Relaxed crystal structures

CrTe2 (P-3m1), relaxed in r2SCAN+U+rVV10:
{"group": "P-3m1", "cell": {"a": 3.929, "c": 5.909}, "sites": [["Cr", "1a", 0, 0, 0], ["Te", "2d", "1/3", "2/3", 0.2551]]}
